Relaxed structures: Pnma MoO3(100) on P63mc GaN(11-20)

2 cells of MoO3(100) on 1 of GaN(11-20), with [01-1] along [0001]; the film is strained by +3.9% and −4.4% in the plane and −0.2% along its normal. The learned potential PET-MAD placed the film on the substrate, for up to three pairs of terminations. DFT then relaxed up to 6 Å on each side of the interface, with the rest of the substrate held and the rest of the film rigid, and the same atoms of each slab alone.

The strained slab of Pnma MoO3(100) alone (12 Mo and 36 O atoms), relaxed in r2SCAN+rVV10:
48
Lattice="5.1828 0 0 0 5.512 0 0 0 33.6" pbc="T T F"
O 3.339 1.45 6.963
O 0.745 4.203 6.963
Mo 3.41 1.523 8.625
Mo 0.818 4.279 8.625
O 4.665 2.742 8.901
O 2.075 5.496 8.899
O 2.006 2.721 9.113
O 4.596 5.476 9.113
O 3.309 1.341 11.015
O 0.716 4.095 11.015
O 0.689 1.297 11.223
O 3.285 4.049 11.223
Mo 1.822 2.629 11.501
Mo 4.414 5.385 11.501
O 1.895 2.695 13.166
O 4.486 5.451 13.166
O 4.488 2.694 13.76
O 1.896 5.45 13.76
Mo 4.419 2.623 15.43
Mo 1.828 5.379 15.43
O 3.164 1.42 15.698
O 0.572 4.176 15.698
O 0.642 1.426 15.921
O 3.233 4.182 15.921
O 1.948 0.058 17.798
O 4.54 2.814 17.798
O 4.6 0.071 18.021
O 2.009 2.827 18.021
Mo 0.779 1.6 18.291
Mo 3.37 4.356 18.291
O 0.707 1.527 19.96
O 3.299 4.283 19.96
O 3.3 1.526 20.559
O 0.709 4.282 20.559
Mo 3.382 1.589 22.226
Mo 0.791 4.345 22.226
O 1.951 0.139 22.503
O 4.543 2.894 22.503
O 4.51 0.103 22.706
O 1.919 2.86 22.706
O 3.225 1.482 24.613
O 0.634 4.238 24.613
O 0.584 1.45 24.834
O 3.176 4.206 24.834
Mo 1.793 2.719 25.106
Mo 4.384 5.475 25.106
O 4.456 0.038 26.766
O 1.864 2.794 26.766
